Relaxed surfaces of Lu2IrIn (Fm-3m)

Miller indices refer to the conventional cell with roughly a = 6.9 Å. A slab's termination, or an adsorbate's site, needn't be the most stable one. Unless it was free, the lattice is the bulk crystal's, which may come from another functional.

A (311) slab (14 In, 14 Ir and 28 Lu atoms), relaxed in r2SCAN+rVV10 with the first 22 atoms held:
56
Lattice="8.5064 0 0 2.8355 9.4042 0 0 0 29.899" pbc="T T F"
Lu 7.089 2.992 12.332
Lu 8.506 7.694 12.332
In 4.253 3.847 12.855
In 5.671 8.549 12.855
Lu 0 0 13.379
Lu 1.418 4.702 13.379
Ir 5.671 0.855 13.902
Ir 7.089 5.557 13.902
Lu 2.835 1.71 14.426
Lu 4.253 6.412 14.426
In 8.506 2.565 14.949
In 9.924 7.267 14.949
Lu 5.671 3.42 15.473
Lu 7.089 8.122 15.473
Ir 2.835 4.275 15.997
Ir 4.253 8.977 15.997
Lu 7.089 0.427 16.52
Lu 8.506 5.13 16.52
In 4.253 1.282 17.044
In 5.671 5.984 17.044
Lu 1.418 2.137 17.567
Lu 2.835 6.839 17.567
In 3.878 7.254 7.47
In 2.845 0.223 7.966
Lu 5.778 1.676 7.993
Ir 8.212 0.161 8.239
Lu 6.384 5.683 8.347
Lu 9.406 7.576 8.787
Lu 8.911 2.449 9.366
Lu 3.171 4.783 9.901
Ir 5.764 3.53 9.971
Ir 6.924 7.952 9.965
Lu 3.934 8.631 10.352
In 8.597 5.2 10.491
In 6.755 0.581 10.642
Lu 3.817 1.422 10.882
Lu 5.731 5.969 11.436
Ir 1.305 2.072 11.998
Ir 2.86 6.684 12.024
Ir 7.202 3.058 17.901
Ir 8.482 7.85 17.875
Lu 5.611 8.565 18.463
Lu 4.69 3.707 19.017
In 1.752 4.549 19.257
In 11.251 9.334 19.408
Lu 7.408 5.903 19.547
Ir 2.743 1.6 19.927
Ir 4.418 6.582 19.934
Lu 5.336 0.346 19.998
Lu 8.102 2.681 20.533
Lu 10.442 6.957 21.112
Lu 4.958 8.851 21.552
Ir 8.801 4.969 21.66
Lu 2.729 3.454 21.906
In 5.662 4.907 21.933
In 7.464 7.28 22.429

A (311) slab (20 In, 20 Ir and 40 Lu atoms), relaxed in r2SCAN+rVV10 with the first 22 atoms held:
80
Lattice="8.5064 0 0 2.8355 9.4042 0 0 0 36.1814" pbc="T T F"
Lu 5.671 3.42 15.473
Lu 7.089 8.122 15.473
Ir 2.835 4.275 15.997
Ir 4.253 8.977 15.997
Lu 7.089 0.427 16.52
Lu 8.506 5.13 16.52
In 4.253 1.282 17.044
In 5.671 5.984 17.044
Lu 1.418 2.137 17.567
Lu 2.835 6.839 17.567
Ir 7.089 2.992 18.091
Ir 8.506 7.694 18.091
Lu 4.253 3.847 18.614
Lu 5.671 8.549 18.614
In 0 0 19.138
In 1.418 4.702 19.138
Lu 5.671 0.855 19.661
Lu 7.089 5.557 19.661
Ir 2.835 1.71 20.185
Ir 4.253 6.412 20.185
Lu 8.506 2.565 20.708
Lu 9.924 7.267 20.708
In 3.76 7.417 7.375
In 2.935 0.172 7.877
Lu 5.87 1.931 7.901
Ir 8.165 0.322 8.198
Lu 6.231 5.827 8.334
Lu 9.228 7.821 8.605
Lu 9.011 2.546 9.396
Lu 3.148 5.013 9.834
Ir 5.719 3.657 9.983
Ir 6.862 7.989 9.996
In 8.52 5.363 10.289
Lu 3.883 8.686 10.313
In 6.777 0.757 10.581
Lu 3.768 1.487 10.59
Lu 5.767 6.037 11.557
Ir 1.35 2.025 11.996
Ir 2.92 6.729 12.059
Lu 8.592 7.815 12.246
Lu 7.104 3.091 12.385
In 4.108 3.765 12.574
In 5.757 8.816 12.735
Lu 9.836 4.719 13.173
Lu 8.453 0.003 13.375
Ir 5.699 0.838 14.114
Ir 7.151 5.543 14.089
Lu 2.874 1.787 14.439
Lu 4.304 6.393 14.426
In 8.549 2.577 14.93
In 9.933 7.201 14.901
In 5.662 3.485 21.281
In 7.047 8.109 21.251
Lu 4.215 8.899 21.743
Lu 2.784 4.293 21.755
Ir 7.061 0.444 22.067
Ir 8.445 5.144 22.092
Lu 4.307 1.279 22.806
Lu 5.759 5.968 23.008
In 1.332 1.871 23.447
In 2.981 6.922 23.607
Lu 8.491 7.595 23.796
Lu 7.003 2.872 23.935
Ir 4.169 3.957 24.122
Ir 5.739 8.661 24.186
Lu 9.828 4.649 24.625
In 5.983 0.525 25.601
Lu 3.321 9.199 25.592
Lu 3.206 2.001 25.869
In 7.075 5.324 25.892
Ir 8.733 2.697 26.185
Ir 9.877 7.03 26.198
Lu 3.941 5.674 26.347
Lu 6.584 8.141 26.785
Lu 6.367 2.865 27.576
Lu 9.364 4.86 27.848
Ir 4.594 0.961 27.984
In 1.318 1.111 28.304
Lu 9.725 8.755 28.281
In 3.329 3.269 28.806

A (221) slab (9 In, 9 Ir and 18 Lu atoms), relaxed in r2SCAN+rVV10 with the first 14 atoms held:
36
Lattice="4.9112 0 0 0 14.7336 0 0 0 25.6582" pbc="T T F"
Lu 0 2.456 11.093
Lu 2.456 9.822 11.093
In 2.456 0.819 11.672
Ir 0 8.185 11.672
Lu 2.456 6.548 12.25
Lu 0 13.915 12.25
In 0 4.911 12.829
Ir 2.456 12.278 12.829
Lu 2.456 3.274 13.408
Lu 0 10.641 13.408
Ir 0 1.637 13.987
In 2.456 9.004 13.987
Lu 2.456 0 14.565
Lu 0 7.367 14.565
In 0 2.663 7.882
Lu 2.456 4.388 8.16
In 0 12.267 8.296
Lu 2.456 0.979 8.577
Ir 2.456 10.675 8.626
In 2.456 7.422 8.842
Lu 0 9.25 9.015
Ir 0 14.677 9.665
Lu 0 5.803 9.989
Lu 2.456 12.908 10.109
Ir 2.456 4.177 10.785
Ir 2.456 5.646 14.873
Lu 2.456 11.648 15.55
Lu 0 4.019 15.669
Ir 0 9.879 15.993
Lu 0 0.572 16.643
In 2.456 2.4 16.816
Ir 2.456 13.881 17.033
Lu 2.456 8.843 17.082
In 0 12.289 17.362
Lu 2.456 5.434 17.498
In 0 7.16 17.777

A (110) slab (6 In, 6 Ir and 12 Lu atoms), relaxed in r2SCAN+rVV10:
24
Lattice="4.9112 0 0 0 6.9455 0 0 0 27.518" pbc="T T F"
In 0 3.473 7.217
Lu 2.456 1.686 7.598
Lu 2.456 5.26 7.598
Ir 0 0 8.043
Ir 2.456 3.473 10.029
In 2.456 0 10.053
Lu 0 1.8 10.057
Lu 0 5.146 10.057
Lu 2.456 1.753 12.499
Lu 2.456 5.192 12.499
Ir 0 0 12.57
In 0 3.473 12.614
In 2.456 0 14.904
Ir 2.456 3.473 14.948
Lu 0 1.72 15.019
Lu 0 5.226 15.019
Ir 0 0 17.489
Lu 2.456 1.673 17.461
In 0 3.473 17.465
Lu 2.456 5.273 17.461
Ir 2.456 3.473 19.475
Lu 0 1.787 19.92
Lu 0 5.159 19.92
In 2.456 0 20.301

A (210) slab (7 In, 7 Ir and 14 Lu atoms), relaxed in r2SCAN+rVV10 with the first 10 atoms held:
28
Lattice="6.9455 0 0 -3.4727 7.7653 0 0 0 26.1114" pbc="T T F"
In 0 3.106 11.503
Ir 3.473 3.106 11.503
Lu 1.736 0.777 12.279
Lu 5.209 0.777 12.279
Ir 0 6.212 13.056
In 3.473 6.212 13.056
Lu -1.736 3.883 13.832
Lu 1.736 3.883 13.832
Ir 0 1.553 14.609
In 3.473 1.553 14.609
In 4.581 4.664 7.508
Lu 2.073 6.471 7.998
In -0.853 7.54 8.733
Ir -0.028 4.715 8.884
Lu 1.914 2.799 9.11
Lu 5.207 2.046 9.281
Ir 3.397 7.72 10.098
Lu -1.996 5.346 10.608
Lu 1.52 5.621 10.906
Lu -1.52 6.804 15.206
Lu 1.996 7.078 15.503
Ir 3.548 4.704 16.013
Lu 5.212 2.613 16.831
Lu 1.558 1.86 17.002
Ir 0.028 7.709 17.227
In 0.853 4.884 17.378
Lu -2.073 5.953 18.113
In 2.365 7.761 18.603

A (531) slab (18 In, 18 Ir and 36 Lu atoms), relaxed in r2SCAN+rVV10 with the first 26 atoms held:
72
Lattice="8.5064 0 0 2.8355 16.7749 0 0 0 25.806" pbc="T T F"
Ir 7.089 3.115 11.142
Ir 8.506 11.503 11.142
Lu 1.418 4.074 11.435
Lu 2.835 12.461 11.435
In 4.253 5.032 11.729
In 5.671 13.42 11.729
Lu 7.089 5.991 12.022
Lu 8.506 14.378 12.022
Ir 1.418 6.95 12.316
Ir 2.835 15.337 12.316
Lu 4.253 7.908 12.609
Lu 5.671 16.296 12.609
In 5.671 0.479 12.903
In 7.089 8.867 12.903
Lu 8.506 1.438 13.196
Lu 9.924 9.825 13.196
Ir 2.835 2.396 13.49
Ir 4.253 10.784 13.49
Lu 5.671 3.355 13.783
Lu 7.089 11.742 13.783
In 8.506 4.314 14.077
In 9.924 12.701 14.077
Lu 2.835 5.272 14.37
Lu 4.253 13.66 14.37
Ir 5.671 6.231 14.664
Ir 7.089 14.618 14.664
In 6.008 1.616 7.586
In 9.308 15.354 7.823
Lu 5.921 8.189 7.92
Lu 2.984 0.85 7.995
In 7.42 10.801 8.136
Ir 0.116 0.356 8.201
Lu 8.623 3.048 8.554
Lu 10.018 12.258 8.664
In 8.176 6.127 8.923
Lu 5.532 4.575 9.022
Lu 6.915 13.641 8.953
Ir 2.84 3.616 9.2
In 3.208 9.639 9.195
Ir 4.348 12.254 9.247
Lu 2.757 6.608 9.661
Lu 3.989 15.041 9.656
Ir 6.923 16.153 10.149
Lu 7.073 0.309 10.332
Ir 5.509 7.371 10.251
Lu 8.769 8.852 10.256
In 1.464 1.168 10.518
Lu 5.738 10.484 10.75
Lu 4.311 2.119 10.856
Lu 8.449 7.228 14.95
Lu 9.857 15.637 15.056
In 2.789 8.178 15.288
Lu 5.687 9.037 15.474
Lu 3.991 0.494 15.55
Ir 7.251 1.975 15.555
Ir 8.672 9.968 15.657
Lu 1.496 2.738 16.145
Lu 3.099 11.08 16.15
Ir 1.413 5.73 16.606
Ir 2.741 13.867 16.559
In 3.88 16.482 16.611
Lu 7.228 4.771 16.784
In 4.583 3.219 16.883
Lu 8.68 12.48 16.853
Lu 5.577 13.862 17.142
Lu 4.136 6.298 17.252
Ir 4.138 8.99 17.605
In 8.175 15.32 17.67
Lu 9.776 8.496 17.811
Lu 6.838 1.157 17.886
In 6.287 10.767 17.983
In 6.752 7.73 18.22

A (100) slab (8 In, 8 Ir and 16 Lu atoms), relaxed in r2SCAN+rVV10:
32
Lattice="6.9455 0 0 0 6.9455 0 0 0 29.1309" pbc="T T F"
In 4.677 0 8.108
Lu 1.736 1.736 8.093
In 5.741 3.473 8.108
Lu 1.736 5.209 8.093
Ir 0.143 0 9.555
Ir 3.33 3.473 9.555
Lu 5.209 1.736 10.878
Lu 5.209 5.209 10.878
Lu 1.736 1.736 11.223
Lu 1.736 5.209 11.223
In 6.748 0 12.796
In 3.67 3.473 12.796
Ir 3.596 0 12.852
Ir 6.822 3.473 12.852
Lu 1.736 1.736 14.488
Lu 1.736 5.209 14.488
Lu 5.209 1.736 14.643
Lu 5.209 5.209 14.643
Ir 0.123 0 16.278
In 3.275 0 16.335
In 0.197 3.473 16.335
Ir 3.35 3.473 16.278
Lu 5.209 1.736 17.908
Lu 5.209 5.209 17.908
Lu 1.736 1.736 18.253
Lu 1.736 5.209 18.253
Ir 3.616 0 19.576
Ir 6.803 3.473 19.576
In 1.204 0 21.023
Lu 5.209 1.736 21.038
In 2.269 3.473 21.023
Lu 5.209 5.209 21.038

A (331) slab (14 In, 14 Ir and 28 Lu atoms), relaxed in r2SCAN+rVV10 with the first 22 atoms held:
56
Lattice="4.9112 0 0 0 21.4074 0 0 0 26.3938" pbc="T T F"
Lu 2.456 6.197 11.205
Lu 0 16.901 11.205
In 0 4.507 11.603
In 2.456 15.21 11.603
Lu 2.456 2.817 12.002
Lu 0 13.52 12.002
Ir 0 1.127 12.4
Ir 2.456 11.83 12.4
Lu 0 10.14 12.799
Lu 2.456 20.844 12.799
In 2.456 8.45 13.197
In 0 19.154 13.197
Lu 0 6.76 13.595
Lu 2.456 17.464 13.595
Ir 2.456 5.07 13.994
Ir 0 15.774 13.994
Lu 0 3.38 14.392
Lu 2.456 14.084 14.392
In 2.456 1.69 14.79
In 0 12.394 14.79
Lu 0 0 15.189
Lu 2.456 10.704 15.189
In 2.456 1.59 7.928
In 2.456 6.73 8.051
In 0 18.087 8.058
Ir 0 21.366 8.11
Lu 2.456 19.905 8.377
Lu 0 4.98 8.527
Lu 0 8.415 8.484
Lu 2.456 16.338 8.819
Ir 2.456 3.866 9.494
Lu 2.456 13.067 9.532
In 0 11.294 9.603
Ir 0 14.741 9.59
Lu 0 2.039 9.79
Lu 2.456 9.613 10.475
Lu 0 20.323 10.502
Ir 2.456 18.546 10.899
Ir 0 7.958 11.082
Ir 0 8.943 15.311
Ir 2.456 19.762 15.495
Lu 2.456 7.288 15.919
Lu 0 17.985 15.892
Lu 0 14.862 16.604
Ir 0 2.16 16.804
In 0 5.606 16.791
Lu 2.456 3.834 16.862
Ir 2.456 13.035 16.9
Lu 2.456 0.562 17.575
Lu 0 8.485 17.91
Lu 0 11.92 17.867
Lu 2.456 18.403 18.017
In 2.456 10.171 18.343
Ir 0 16.942 18.283
In 0 20.221 18.336
In 2.456 15.311 18.466
